Relaxed surfaces of USc3N4 (Cmmm)

Miller indices refer to the conventional cell with roughly a = 9.2 Å, b = 6.5 Å, c = 3.3 Å. A slab's termination, or an adsorbate's site, needn't be the most stable one. Unless it was free, the lattice is the bulk crystal's, which may come from another functional.

A (021) slab (40 N, 30 Sc and 10 U atoms), relaxed in r2SCAN:
80
Lattice="6.5186 0 0 0.0949 13.039 0 0 0 24.7486" pbc="T T F"
U 3.32 3.299 7.629
U 3.367 9.818 7.629
N 1.644 1.635 7.847
N 4.915 1.67 7.799
N 1.7 4.905 7.798
N 4.959 4.928 7.792
N 1.692 8.155 7.847
N 4.963 8.19 7.799
N 1.748 11.424 7.798
N 5.006 11.448 7.792
Sc 3.324 0.001 7.901
Sc 6.517 0 7.855
Sc 6.541 3.326 7.9
Sc 3.372 6.52 7.901
Sc 6.564 6.519 7.855
Sc 6.588 9.846 7.9
N 3.29 0.027 10.045
N 0.047 3.295 10.044
N 3.326 3.305 9.992
N 3.337 6.546 10.045
N 6.56 6.516 9.988
N 0.095 9.814 10.044
N 3.373 9.825 9.992
N 6.608 13.035 9.988
U 1.666 1.657 10.09
Sc 4.919 1.675 10.084
Sc 1.705 4.91 10.083
Sc 4.944 4.911 10.083
U 1.714 8.177 10.09
Sc 4.966 8.194 10.084
Sc 1.753 11.429 10.083
Sc 4.992 11.431 10.083
N 4.926 4.895 12.319
N 4.974 11.414 12.319
U 0.041 0.043 12.374
Sc 3.301 0.043 12.374
N 1.723 1.711 12.429
N 4.938 1.681 12.374
Sc 0.065 3.303 12.374
Sc 3.324 3.303 12.374
N 1.711 4.925 12.375
U 0.089 6.563 12.374
Sc 3.348 6.563 12.374
N 1.77 8.231 12.429
N 4.985 8.2 12.374
Sc 0.113 9.822 12.374
Sc 3.372 9.822 12.374
N 1.758 11.445 12.375
N 3.312 0.06 14.703
Sc 1.705 1.695 14.666
Sc 4.944 1.696 14.665
N 0.083 3.311 14.705
Sc 1.73 4.931 14.665
U 4.983 4.949 14.658
N 3.359 6.579 14.703
Sc 1.752 8.214 14.666
Sc 4.991 8.216 14.665
N 0.13 9.831 14.705
Sc 1.778 11.451 14.665
U 5.03 11.468 14.658
N 0.089 0.09 14.76
N 3.323 3.301 14.756
N 0.136 6.61 14.76
N 3.371 9.82 14.756
Sc 3.277 0.086 16.848
Sc 0.108 3.28 16.849
Sc 3.325 6.605 16.848
Sc 0.156 9.799 16.849
Sc 0.085 0.087 16.893
N 1.734 4.936 16.949
N 5.004 4.971 16.901
Sc 0.132 6.606 16.893
N 1.781 11.455 16.949
N 5.052 11.49 16.901
N 1.69 1.678 16.957
N 4.949 1.701 16.95
N 1.737 8.197 16.957
N 4.996 8.221 16.95
U 3.329 3.307 17.119
U 3.377 9.827 17.119

A (100) slab (24 N, 18 Sc and 6 U atoms), relaxed in r2SCAN with the first 16 atoms held:
48
Lattice="3.2608 0 0 0 13.1279 0 0 0 26.9208" pbc="T T F"
N 0 0.002 12.338
Sc 1.63 1.643 12.321
N 0 3.283 12.303
Sc 1.63 4.925 12.321
N 0 6.566 12.338
Sc 1.63 8.207 12.321
N 0 9.847 12.303
Sc 1.63 11.489 12.321
U 0 0.002 14.617
N 1.63 1.697 14.616
Sc 0 3.284 14.617
N 1.63 4.871 14.618
U 0 6.566 14.617
N 1.63 8.261 14.616
Sc 0 9.848 14.617
N 1.63 11.435 14.618
N 0 0.002 7.746
N 0 6.566 7.746
Sc 1.63 1.55 7.808
N 0 3.283 7.848
Sc 1.63 5.016 7.808
Sc 1.63 8.114 7.808
N 0 9.847 7.848
Sc 1.63 11.58 7.808
N 1.63 1.573 9.998
U 0 3.284 10.026
N 1.63 4.993 9.998
N 1.63 8.137 9.998
U 0 9.848 10.026
N 1.63 11.557 9.998
Sc 0 0.001 10.058
Sc 0 6.565 10.058
N 0 0.002 16.901
Sc 1.63 1.683 16.912
Sc 1.63 4.887 16.912
N 0 6.566 16.901
Sc 1.63 8.247 16.912
Sc 1.63 11.451 16.912
N 0 3.286 17.002
N 0 9.85 17.002
Sc 0 0.002 19.043
Sc 0 6.566 19.043
N 1.63 1.581 19.136
N 1.63 4.99 19.136
N 1.63 8.145 19.136
N 1.63 11.554 19.136
U 0 3.284 19.291
U 0 9.848 19.291
